Relaxed structures from a DFT study of CH3O adsorbed on Al/Ni-terminated NiAl(110)

They can include metastable forms and reference structures, such as a clean host or a free molecule. Learned potentials proposed many of the starting structures, and made any amorphous part.

A slab (Al32CH3Ni32O), relaxed in rev-vdW-DF2 with the first 32 atoms held:
69
Lattice="9.9787 0 0 -3.3262 9.408 0 0 0 22.5" pbc="T T F"
Ni 0 0 6
Al 2.495 0 6
Ni 4.989 0 6
Al 7.484 0 6
Al -0.832 2.352 6
Ni 1.663 2.352 6
Al 4.158 2.352 6
Ni 6.652 2.352 6
Ni -1.663 4.704 6
Al 0.832 4.704 6
Ni 3.326 4.704 6
Al 5.821 4.704 6
Al -2.495 7.056 6
Ni 0 7.056 6
Al 2.495 7.056 6
Ni 4.989 7.056 6
Al 0.832 1.176 8.037
Ni 3.326 1.176 8.037
Al 5.821 1.176 8.037
Ni 8.316 1.176 8.037
Ni 0 3.528 8.037
Al 2.495 3.528 8.037
Ni 4.989 3.528 8.037
Al 7.484 3.528 8.037
Al -0.832 5.88 8.037
Ni 1.663 5.88 8.037
Al 4.158 5.88 8.037
Ni 6.653 5.88 8.037
Ni -1.663 8.232 8.037
Al 0.832 8.232 8.037
Ni 3.326 8.232 8.037
Al 5.821 8.232 8.037
Al 2.498 0.005 10.042
Ni 4.998 0.003 10.034
Al 7.486 0.006 10.045
Ni 9.966 0.009 10.019
Ni 1.66 2.348 10.019
Al 9.142 2.348 10.045
Ni 6.651 2.353 10.037
Ni 8.315 4.694 10.034
Ni 4.992 7.06 10.018
Al 7.481 7.051 10.042
Al 4.158 2.354 10.058
Al 0.827 4.707 10.063
Ni 3.319 4.709 10.054
Al 5.819 4.703 10.057
Ni -0.003 7.059 10.097
Al 2.49 7.059 10.063
Ni -1.714 8.268 11.915
Ni 3.33 1.165 11.982
Ni 8.315 1.177 11.979
Ni -0.019 3.5 11.963
Ni 5.005 3.517 11.988
Ni 1.769 5.805 11.979
Ni 6.663 5.879 11.982
Ni 3.346 8.258 11.963
Al 0.831 1.178 12.162
Al 5.822 1.169 12.181
Al 2.506 3.487 12.156
Al 7.491 3.529 12.181
Al -0.851 5.878 12.19
Al 4.201 5.883 12.155
Al 0.826 8.249 12.191
Al 5.819 8.232 12.162
O 0.409 6.764 13.392
C 0.602 6.624 14.823
H 0.56 5.556 15.081
H 1.587 7.032 15.087
H -0.193 7.175 15.346

A slab (Al32CH3Ni32O), relaxed in rev-vdW-DF2 with the first 32 atoms held:
69
Lattice="9.9787 0 0 -3.3262 9.408 0 0 0 22.5" pbc="T T F"
Ni 0 0 6
Al 2.495 0 6
Ni 4.989 0 6
Al 7.484 0 6
Al -0.832 2.352 6
Ni 1.663 2.352 6
Al 4.158 2.352 6
Ni 6.652 2.352 6
Ni -1.663 4.704 6
Al 0.832 4.704 6
Ni 3.326 4.704 6
Al 5.821 4.704 6
Al -2.495 7.056 6
Ni 0 7.056 6
Al 2.495 7.056 6
Ni 4.989 7.056 6
Al 0.832 1.176 8.037
Ni 3.326 1.176 8.037
Al 5.821 1.176 8.037
Ni 8.316 1.176 8.037
Ni 0 3.528 8.037
Al 2.495 3.528 8.037
Ni 4.989 3.528 8.037
Al 7.484 3.528 8.037
Al -0.832 5.88 8.037
Ni 1.663 5.88 8.037
Al 4.158 5.88 8.037
Ni 6.653 5.88 8.037
Ni -1.663 8.232 8.037
Al 0.832 8.232 8.037
Ni 3.326 8.232 8.037
Al 5.821 8.232 8.037
Al 4.178 2.338 10.05
Ni 6.658 2.355 10.031
Ni -1.643 4.692 10.037
Al 5.834 4.709 10.039
Ni 0.018 7.041 10.037
Al -2.487 7.051 10.046
Ni 5.003 7.059 10.015
Al -0.832 9.394 10.038
Ni 1.662 9.402 10.031
Ni 6.654 9.394 10.015
Al 7.485 -0.001 10.052
Al -0.828 2.339 10.065
Ni 1.678 2.365 10.083
Al 0.844 4.695 10.076
Ni 3.319 4.686 10.083
Al 2.508 7.057 10.065
Ni 3.334 1.116 11.964
Ni 8.309 1.137 11.991
Ni -0.072 3.482 12.002
Ni 5.049 3.54 11.964
Ni 6.664 5.873 11.976
Ni 1.683 5.964 12.002
Ni -1.653 8.224 11.976
Ni 3.361 8.251 11.991
Al 0.827 1.125 12.127
Al -0.865 5.904 12.098
Al 4.204 5.902 12.127
Al 5.825 1.173 12.17
Al 2.641 3.425 12.171
Al 7.496 3.512 12.173
Al 0.851 8.226 12.174
Al 5.839 8.22 12.163
O 1.52 4.216 13.355
C 1.497 4.235 14.789
H 0.641 4.84 15.12
H 1.391 3.208 15.174
H 2.429 4.68 15.171

A slab (Al32CH3Ni32O), relaxed in rev-vdW-DF2 with the first 32 atoms held:
69
Lattice="9.9787 0 0 -3.3262 9.408 0 0 0 22.5" pbc="T T F"
Ni 0 0 6
Al 2.495 0 6
Ni 4.989 0 6
Al 7.484 0 6
Al -0.832 2.352 6
Ni 1.663 2.352 6
Al 4.158 2.352 6
Ni 6.652 2.352 6
Ni -1.663 4.704 6
Al 0.832 4.704 6
Ni 3.326 4.704 6
Al 5.821 4.704 6
Al -2.495 7.056 6
Ni 0 7.056 6
Al 2.495 7.056 6
Ni 4.989 7.056 6
Al 0.832 1.176 8.037
Ni 3.326 1.176 8.037
Al 5.821 1.176 8.037
Ni 8.316 1.176 8.037
Ni 0 3.528 8.037
Al 2.495 3.528 8.037
Ni 4.989 3.528 8.037
Al 7.484 3.528 8.037
Al -0.832 5.88 8.037
Ni 1.663 5.88 8.037
Al 4.158 5.88 8.037
Ni 6.653 5.88 8.037
Ni -1.663 8.232 8.037
Al 0.832 8.232 8.037
Ni 3.326 8.232 8.037
Al 5.821 8.232 8.037
Ni 0.003 0.004 10.019
Al 2.5 0.004 10.045
Ni 1.676 2.343 10.019
Al 4.156 2.346 10.045
Ni 6.644 2.349 10.034
Al 9.144 2.347 10.042
Al 0.835 4.709 10.042
Ni 3.324 4.7 10.019
Ni 0 7.066 10.034
Ni 1.665 9.407 10.037
Ni -1.66 4.701 10.097
Al 5.825 4.701 10.063
Al -2.49 7.053 10.063
Al 2.497 7.057 10.057
Ni 4.996 7.051 10.054
Al 4.158 9.406 10.057
Ni 0.051 3.492 11.916
Ni 3.327 1.175 11.979
Ni 8.312 1.186 11.982
Ni 4.97 3.502 11.963
Ni 1.653 5.881 11.982
Ni 6.548 5.954 11.979
Ni 3.311 8.243 11.988
Ni -1.645 8.259 11.963
Al 0.832 1.173 12.161
Al 5.82 1.183 12.181
Al 2.497 3.528 12.161
Al 7.489 3.51 12.192
Al -0.812 5.881 12.192
Al 4.116 5.877 12.156
Al 0.825 8.231 12.181
Al 5.81 8.273 12.156
O 7.907 4.993 13.394
C 7.712 5.133 14.825
H 6.716 4.749 15.083
H 7.781 6.198 15.086
H -1.489 4.56 15.349

A slab (Al32CH3Ni32O), relaxed in rev-vdW-DF2 with the first 32 atoms held:
69
Lattice="9.9787 0 0 -3.3262 9.408 0 0 0 22.5" pbc="T T F"
Ni 0 0 6
Al 2.495 0 6
Ni 4.989 0 6
Al 7.484 0 6
Al -0.832 2.352 6
Ni 1.663 2.352 6
Al 4.158 2.352 6
Ni 6.652 2.352 6
Ni -1.663 4.704 6
Al 0.832 4.704 6
Ni 3.326 4.704 6
Al 5.821 4.704 6
Al -2.495 7.056 6
Ni 0 7.056 6
Al 2.495 7.056 6
Ni 4.989 7.056 6
Al 0.832 1.176 8.037
Ni 3.326 1.176 8.037
Al 5.821 1.176 8.037
Ni 8.316 1.176 8.037
Ni 0 3.528 8.037
Al 2.495 3.528 8.037
Ni 4.989 3.528 8.037
Al 7.484 3.528 8.037
Al -0.832 5.88 8.037
Ni 1.663 5.88 8.037
Al 4.158 5.88 8.037
Ni 6.653 5.88 8.037
Ni -1.663 8.232 8.037
Al 0.832 8.232 8.037
Ni 3.326 8.232 8.037
Al 5.821 8.232 8.037
Ni 0.002 0.004 10.019
Al -0.83 2.358 10.045
Ni 1.65 2.361 10.019
Al 4.161 2.357 10.042
Ni 6.661 2.355 10.034
Ni -1.664 4.705 10.037
Al 0.827 4.7 10.045
Ni 3.324 4.7 10.019
Ni 0 7.046 10.034
Al -0.835 9.403 10.042
Ni 4.986 0.003 10.097
Al 7.48 0.003 10.063
Al 5.821 4.706 10.057
Al 2.49 7.059 10.064
Ni 4.982 7.061 10.054
Al 7.482 7.055 10.057
Ni 3.275 1.212 11.916
Ni 8.335 1.202 11.964
Ni -0.001 3.529 11.979
Ni 4.994 3.518 11.982
Ni 1.645 5.852 11.964
Ni 6.669 5.869 11.988
Ni -1.652 8.231 11.982
Ni 3.433 8.158 11.98
Al 0.829 1.175 12.161
Al 5.816 1.195 12.191
Al 2.494 3.53 12.161
Al 7.485 3.521 12.181
Al 4.169 5.839 12.156
Al -0.824 5.881 12.181
Al 0.813 8.231 12.191
Al 5.864 8.235 12.156
O 2.07 9.119 13.393
C 2.254 8.985 14.826
H 2.204 7.919 15.089
H 3.24 9.388 15.093
H 4.787 0.135 15.342
